Relaxed crystal structures

Ba5Cu2Cr2O7Te2 (I4/mmm), relaxed in r2SCAN:
{"group": "I4/mmm", "cell": {"a": 4.073, "c": 40.247}, "sites": [["Ba", "2a", 0, 0, 0], ["Ba", "4e", 0, 0, 0.4311], ["Ba", "4e", 0, 0, 0.3382], ["Cr", "4e", 0, 0, 0.1113], ["Cu", "4d", 0, 0.5, 0.25], ["Te", "4e", 0, 0, 0.2091], ["O", "2b", 0, 0, 0.5], ["O", "4e", 0, 0, 0.065], ["O", "8g", 0, 0.5, 0.1177]]}

BaCu2VO5 (P212121), relaxed in r2SCAN:
{"group": "P2_12_12_1", "cell": {"a": 8.911, "b": 6.078, "c": 9.477}, "sites": [["Ba", "4a", 0.1421, 0.2592, 0.4209], ["Cu", "4a", 0.4966, 0.0079, 0.2481], ["Cu", "4a", 0.2095, 0.7464, 0.2592], ["V", "4a", 0.884, 0.7424, 0.4539], ["O", "4a", 0.3951, 0.7542, 0.1882], ["O", "4a", 1.0232, 0.7244, 0.3247], ["O", "4a", 0.723, 0.7509, 0.3637], ["O", "4a", 0.8941, 0.5077, 0.5578], ["O", "4a", 0.9035, 0.9797, 0.5533]]}

BaCu2O(AsO4) (P212121), relaxed in r2SCAN:
{"group": "P2_12_12_1", "cell": {"a": 8.923, "b": 6.13, "c": 9.4}, "sites": [["Ba", "4a", 0.1515, 0.2707, 0.4262], ["Cu", "4a", 0.4909, 0.0195, 0.2446], ["Cu", "4a", 0.2079, 0.7444, 0.2657], ["As", "4a", 0.8893, 0.734, 0.4494], ["O", "4a", 0.394, 0.7601, 0.195], ["O", "4a", 1.0174, 0.6825, 0.3157], ["O", "4a", 0.7263, 0.7614, 0.3636], ["O", "4a", 0.9001, 0.5027, 0.5508], ["O", "4a", 0.9299, 0.9689, 0.5384]]}

Ba12Cu10Zr11O39 (P-42m), relaxed in r2SCAN:
{"group": "P-42m", "cell": {"a": 4.203, "c": 61.79}, "sites": [["Zr", "1a", 0, 0, 0], ["Zr", "2g", 0, 0, 0.0681], ["Zr", "2g", 0, 0, 0.1361], ["Zr", "2g", 0, 0, 0.2042], ["Zr", "2g", 0, 0, 0.2722], ["Zr", "2g", 0, 0, 0.3404], ["Ba", "2h", 0.5, 0.5, 0.034], ["Ba", "2h", 0.5, 0.5, 0.1021], ["Ba", "2h", 0.5, 0.5, 0.1701], ["Ba", "2h", 0.5, 0.5, 0.2381], ["Ba", "2h", 0.5, 0.5, 0.3061], ["Ba", "2h", 0.5, 0.5, 0.3741], ["Cu", "2g", 0, 0, 0.403], ["Cu", "4n", 0.2456, 0.2456, 0.4482], ["Cu", "4n", 0.2499, 0.2499, 0.5175], ["O", "2e", 0.5, 0, 0], ["O", "4m", 0, 0.5, 0.0681], ["O", "4m", 0, 0.5, 0.1362], ["O", "4m", 0, 0.5, 0.2043], ["O", "4m", 0, 0.5, 0.2724], ["O", "4m", 0, 0.5, 0.3406], ["O", "2g", 0, 0, 0.034], ["O", "2g", 0, 0, 0.1021], ["O", "2g", 0, 0, 0.1702], ["O", "2g", 0, 0, 0.2383], ["O", "2g", 0, 0, 0.3064], ["O", "2g", 0, 0, 0.3739], ["O", "2g", 0, 0, 0.4311], ["O", "2h", 0.5, 0.5, 0.4649], ["O", "1c", 0, 0, 0.5]]}
